Relaxed surfaces of Te2SbSAs (R3m)

Miller indices refer to the conventional cell with roughly a = 4.0 Å, c = 29.5 Å. A slab's termination, or an adsorbate's site, needn't be the most stable one. Unless it was free, the lattice is the bulk crystal's, which may come from another functional.

A (0001) slab (2 As, 2 S, 2 Sb and 4 Te atoms), relaxed in r2SCAN+rVV10 with the first 4 atoms held:
10
Lattice="4.0309 0 0 -2.0155 3.4909 0 0 0 30.7437" pbc="T T F"
As 0 0 12.173
Te 2.015 1.164 13.736
Te 0 2.327 17.008
Sb 0 0 18.813
Te 0 0 7.152
Sb 2.015 1.164 8.951
S 0 2.327 10.629
S 2.015 1.164 20.485
As 0 2.327 22.033
Te 0 0 23.592

A (11-20) slab (6 As, 6 S, 6 Sb and 12 Te atoms), relaxed in r2SCAN+rVV10 with the first 10 atoms held:
30
Lattice="6.9818 0 0 2.3273 9.8675 0 0 0 24.3573" pbc="T T F"
Te 6.982 0.11 11.171
Sb 4.655 1.915 11.171
S 2.327 3.592 11.171
As 6.982 5.142 11.171
Te 4.655 6.706 11.171
Te 3.491 0.11 13.186
Sb 1.164 1.915 13.186
S 5.818 3.592 13.186
As 3.491 5.142 13.186
Te 8.145 6.706 13.186
Te 0.151 0.413 6.805
Sb 4.802 1.993 6.889
Te 4.262 6.86 7.087
S 2.212 3.709 7.219
As 6.414 5.369 7.172
S 5.631 3.699 8.557
As 3.064 5.142 8.777
Te 3.581 0.309 8.86
Sb 1.229 2 8.935
Te 7.82 6.734 9.041
Te 4.329 6.734 15.316
Sb 4.72 2 15.423
Te 0.09 0.309 15.498
As 6.555 5.142 15.58
S 2.14 3.699 15.8
S 5.703 3.709 17.138
As 2.923 5.369 17.185
Te 7.753 6.86 17.271
Sb 1.311 1.993 17.469
Te 3.642 0.413 17.552

A (0 1 -1 11) slab (6 As, 6 S, 6 Sb and 12 Te atoms), relaxed in r2SCAN+rVV10 with the first 12 atoms held:
30
Lattice="4.0309 0 0 2.0155 16.1619 0 0 0 27.3189" pbc="T T F"
Te 2.015 10.699 11.403
Te 2.015 5.016 11.654
Sb 4.031 12.723 12.122
S 2.015 14.669 12.74
As 2.015 0.375 13.257
Te 4.031 7.935 13.534
Te 4.031 2.251 13.785
Sb 2.015 9.958 14.253
S 4.031 11.904 14.871
As 2.015 13.772 15.388
Te 2.015 5.17 15.665
Te 4.031 15.648 15.916
Te 4.031 0.046 7.063
Sb 2.015 2.158 7.778
S 4.031 3.97 8.579
As 2.015 6.192 9.236
Te 4.031 13.39 9.227
Te 4.031 7.928 9.595
Sb 2.015 15.417 9.815
S 2.015 1.41 10.125
As 4.031 3.279 10.801
Sb 4.031 7.136 16.518
S 2.015 9.13 17.294
As 4.031 11.178 17.687
Te 4.031 2.236 18.012
Te 2.015 13.034 18.086
Sb 2.015 4.176 18.396
S 4.031 6.587 19.048
As 2.015 8.368 19.449
Te 4.031 10.31 20.203

A (01-18) slab (6 As, 6 S, 6 Sb and 12 Te atoms), relaxed in r2SCAN+rVV10 with the first 10 atoms held:
30
Lattice="4.0309 0 0 0 13.5656 0 0 0 28.117" pbc="T T F"
Te 0 8.854 12.218
Sb 2.015 10.966 12.611
S 0 12.985 12.916
As 2.015 1.345 13.133
Te 0 3.281 13.359
Te 2.015 6.459 14.758
Sb 0 8.57 15.15
S 2.015 10.589 15.455
As 0 12.515 15.672
Te 2.015 0.885 15.898
Te 0 0.104 7.095
Sb 2.015 2.298 7.442
S 0 4.237 7.938
As 2.015 6.527 8.227
Te 0 8.307 8.31
Te 2.015 11.256 9.657
S 2.015 1.966 9.878
Sb 0 13.348 9.948
As 0 3.924 10.233
Te 2.015 5.789 10.791
Te 0 4.043 17.594
Sb 2.015 6.157 17.957
S 0 8.279 18.343
As 2.015 10.376 18.329
Te 0 12.266 18.459
Te 2.015 1.579 20.287
Sb 0 3.573 20.413
S 2.015 6.073 20.498
As 0 7.966 20.589
Te 2.015 9.981 20.977
